Relaxed structures: Fm-3m CdF2(111) on Fm-3m Rb2Se(111)

7 cells of CdF2(111) on 3 of Rb2Se(111), with [12-3] along [1-21]; the film is strained by −2.7% and −2.7% in the plane and +4.0% along its normal. The learned potential PET-MAD placed the film on the substrate, for up to three pairs of terminations. DFT then relaxed up to 6 Å on each side of the interface, with the rest of the substrate held and the rest of the film rigid, and the same atoms of each slab alone.

The interface (42 Cd, 84 F, 24 Rb and 12 Se atoms), relaxed in r2SCAN+rVV10:
162
Lattice="0 9.789 0 -8.4775 -4.8945 0 0 0 50.4" pbc="T T F"
Rb -2.828 -1.625 6.815
Rb -5.654 3.27 6.815
Rb -0.003 3.27 6.815
Se -5.654 0.01 7.987
Se -0.003 0.01 7.987
Se -2.828 4.905 7.987
Rb -5.651 -3.257 9.194
Rb -2.825 1.638 9.194
Rb 0.001 6.532 9.194
Rb -5.652 0 11.49
Rb 0 0 11.49
Rb -2.826 4.894 11.49
Se -5.652 -3.263 12.643
Se -2.826 1.631 12.643
Se 0 6.526 12.643
Rb -2.826 -1.631 13.797
Rb -5.652 3.263 13.797
Rb 0 3.263 13.797
Rb -5.652 -3.263 16.104
Rb -2.826 1.631 16.104
Rb 0 6.526 16.104
Se -2.826 -1.631 17.258
Se -5.652 3.263 17.258
Se 0 3.263 17.258
Rb -5.652 0 18.411
Rb 0 0 18.411
Rb -2.826 4.894 18.411
Rb -5.643 3.236 20.771
Rb -0.02 3.287 20.781
Rb -2.784 8.161 20.781
Se -5.633 0.012 21.874
Se -2.809 4.891 21.902
Se -0.001 9.783 21.87
Rb -5.651 -3.259 22.949
Rb -2.819 1.621 23.294
Rb -8.419 1.646 23.378
F -3.012 -0.373 25.707
F -6.714 0.308 25.722
F -0.645 2.34 25.725
F -4.187 3.004 25.704
F -7.878 3.679 25.715
F -1.725 5.883 25.705
F -5.453 6.554 25.665
Cd -3.798 5.151 26.539
Cd -7.48 -3.961 26.58
Cd -5.05 -1.11 26.565
Cd -6.239 2.36 26.648
Cd -1.417 7.962 26.65
Cd -2.61 1.662 26.731
Cd -0.192 4.44 26.655
F -7.044 -1.86 27.38
F -0.986 0.249 27.449
F -4.648 0.947 27.446
F -2.22 3.785 27.437
F -5.824 4.471 27.362
F -3.447 7.254 27.357
F -8.271 1.66 27.477
F -7.447 -3.942 28.976
F -5.041 -1.149 28.975
F -2.613 1.661 29.023
F -6.235 2.377 28.999
F -0.186 4.433 29.002
F -3.83 5.168 28.971
F -1.433 7.955 29
Cd -7.05 -1.848 29.835
Cd -8.268 1.66 29.844
Cd -5.835 4.464 29.833
Cd -3.436 7.251 29.834
Cd -0.99 0.255 29.863
Cd -4.643 0.951 29.859
Cd -2.216 3.771 29.859
F -6.657 0.258 30.648
F -7.859 3.755 30.65
F -3.024 -0.439 30.654
F -0.593 2.355 30.653
F -4.228 3.062 30.653
F -1.809 5.859 30.651
F -5.442 6.552 30.656
F -7.056 -1.837 32.226
F -1 0.261 32.226
F -4.634 0.96 32.226
F -8.267 1.659 32.226
F -2.212 3.757 32.226
F -5.845 4.456 32.226
F -3.423 7.253 32.226
Cd -3.018 -0.439 33.051
Cd -6.651 0.261 33.051
Cd -0.596 2.358 33.051
Cd -4.229 3.057 33.051
Cd -7.862 3.756 33.051
Cd -1.807 5.854 33.051
Cd -5.44 6.553 33.051
F -7.459 -3.934 33.877
F -5.037 -1.137 33.877
F -2.615 1.66 33.877
F -6.248 2.359 33.877
F -0.193 4.457 33.877
F -3.826 5.156 33.877
F -1.404 7.953 33.877
F -3.019 -0.438 35.454
F -6.652 0.261 35.454
F -0.597 2.359 35.454
F -4.23 3.058 35.454
F -7.863 3.757 35.454
F -1.808 5.855 35.454
F -5.441 6.554 35.454
Cd -7.459 -3.935 36.279
Cd -5.037 -1.138 36.279
Cd -2.615 1.659 36.279
Cd -6.248 2.358 36.279
Cd -0.192 4.456 36.279
Cd -3.826 5.155 36.279
Cd -1.403 7.952 36.279
F -7.056 -1.836 37.105
F -1 0.261 37.105
F -4.633 0.961 37.105
F -8.267 1.66 37.105
F -2.211 3.757 37.105
F -5.844 4.457 37.105
F -3.422 7.254 37.105
F -7.461 -3.932 38.666
F -5.039 -1.135 38.666
F -2.617 1.662 38.666
F -6.25 2.361 38.666
F -0.195 4.459 38.666
F -3.828 5.158 38.666
F -1.406 7.955 38.666
Cd -7.057 -1.834 39.497
Cd -1.001 0.264 39.497
Cd -4.635 0.963 39.497
Cd -8.268 1.662 39.497
Cd -2.212 3.76 39.497
Cd -5.846 4.459 39.497
Cd -3.424 7.256 39.497
F -3.017 -0.432 40.306
F -6.651 0.267 40.306
F -0.595 2.365 40.306
F -4.228 3.064 40.306
F -7.862 3.763 40.306
F -1.806 5.861 40.306
F -5.439 6.56 40.306
F -7.054 -1.839 41.866
F -0.998 0.258 41.866
F -4.632 0.957 41.866
F -8.265 1.657 41.866
F -2.209 3.754 41.866
F -5.843 4.454 41.866
F -3.421 7.25 41.866
Cd -3.017 -0.442 42.713
Cd -6.65 0.258 42.713
Cd -0.595 2.355 42.713
Cd -4.228 3.054 42.713
Cd -7.861 3.754 42.713
Cd -1.806 5.851 42.713
Cd -5.439 6.551 42.713
F -7.46 -3.936 43.554
F -5.038 -1.139 43.554
F -2.616 1.658 43.554
F -6.249 2.357 43.554
F -0.194 4.455 43.554
F -3.827 5.154 43.554
F -1.405 7.951 43.554

The strained slab of Fm-3m CdF2(111) alone (42 Cd and 84 F atoms), relaxed in r2SCAN+rVV10:
126
Lattice="0 9.789 0 -8.4775 -4.8945 0 0 0 32" pbc="T T F"
F -3.016 -0.438 7.118
F -6.649 0.262 7.118
F -0.594 2.359 7.118
F -4.227 3.059 7.118
F -7.86 3.758 7.118
F -1.805 5.855 7.118
F -5.438 6.555 7.118
Cd -7.456 -3.934 7.962
Cd -5.034 -1.137 7.962
Cd -2.612 1.66 7.962
Cd -6.245 2.359 7.962
Cd -0.19 4.457 7.962
Cd -3.823 5.156 7.962
Cd -1.401 7.953 7.962
F -7.053 -1.836 8.787
F -0.997 0.262 8.787
F -4.631 0.961 8.787
F -8.264 1.66 8.787
F -2.208 3.758 8.787
F -5.842 4.457 8.787
F -3.42 7.254 8.787
F -7.457 -3.934 10.348
F -5.034 -1.137 10.348
F -2.612 1.66 10.348
F -6.245 2.359 10.348
F -0.19 4.457 10.348
F -3.823 5.156 10.348
F -1.401 7.953 10.348
Cd -7.053 -1.836 11.177
Cd -0.998 0.262 11.177
Cd -4.631 0.961 11.177
Cd -8.264 1.66 11.177
Cd -2.209 3.758 11.177
Cd -5.842 4.457 11.177
Cd -3.42 7.254 11.177
F -3.016 -0.438 12
F -6.649 0.261 12
F -0.594 2.359 12
F -4.227 3.058 12
F -7.861 3.758 12
F -1.805 5.855 12
F -5.438 6.554 12
F -7.054 -1.837 13.561
F -0.999 0.261 13.561
F -4.632 0.96 13.561
F -8.265 1.659 13.561
F -2.21 3.757 13.561
F -5.843 4.456 13.561
F -3.421 7.253 13.561
Cd -3.017 -0.439 14.386
Cd -6.65 0.26 14.386
Cd -0.595 2.358 14.386
Cd -4.228 3.057 14.386
Cd -7.861 3.756 14.386
Cd -1.806 5.854 14.386
Cd -5.439 6.553 14.386
F -7.458 -3.934 15.212
F -5.035 -1.137 15.212
F -2.613 1.66 15.212
F -6.247 2.359 15.212
F -0.191 4.457 15.212
F -3.824 5.156 15.212
F -1.402 7.953 15.212
F -3.017 -0.438 16.789
F -6.651 0.261 16.789
F -0.595 2.359 16.789
F -4.229 3.058 16.789
F -7.862 3.757 16.789
F -1.806 5.855 16.789
F -5.44 6.554 16.789
Cd -7.457 -3.935 17.614
Cd -5.035 -1.138 17.614
Cd -2.613 1.659 17.614
Cd -6.246 2.358 17.614
Cd -0.191 4.456 17.614
Cd -3.824 5.155 17.614
Cd -1.402 7.952 17.614
F -7.054 -1.836 18.44
F -0.999 0.261 18.44
F -4.632 0.961 18.44
F -8.265 1.66 18.44
F -2.21 3.757 18.44
F -5.843 4.457 18.44
F -3.421 7.253 18.44
F -7.46 -3.932 20.001
F -5.037 -1.135 20.001
F -2.615 1.662 20.001
F -6.248 2.361 20.001
F -0.193 4.459 20.001
F -3.826 5.158 20.001
F -1.404 7.955 20.001
Cd -7.055 -1.834 20.832
Cd -1 0.264 20.832
Cd -4.633 0.963 20.832
Cd -8.266 1.662 20.832
Cd -2.211 3.76 20.832
Cd -5.844 4.459 20.832
Cd -3.422 7.256 20.832
F -3.016 -0.432 21.641
F -6.649 0.267 21.641
F -0.594 2.364 21.641
F -4.227 3.064 21.641
F -7.86 3.763 21.641
F -1.805 5.861 21.641
F -5.438 6.56 21.641
F -7.052 -1.839 23.201
F -0.997 0.258 23.201
F -4.63 0.957 23.201
F -8.263 1.656 23.201
F -2.208 3.754 23.201
F -5.841 4.453 23.201
F -3.419 7.25 23.201
Cd -3.016 -0.442 24.048
Cd -6.649 0.258 24.048
Cd -0.593 2.355 24.048
Cd -4.227 3.054 24.048
Cd -7.86 3.754 24.048
Cd -1.804 5.851 24.048
Cd -5.438 6.551 24.048
F -7.458 -3.936 24.889
F -5.036 -1.139 24.889
F -2.614 1.658 24.889
F -6.247 2.357 24.889
F -0.192 4.455 24.889
F -3.825 5.154 24.889
F -1.403 7.951 24.889
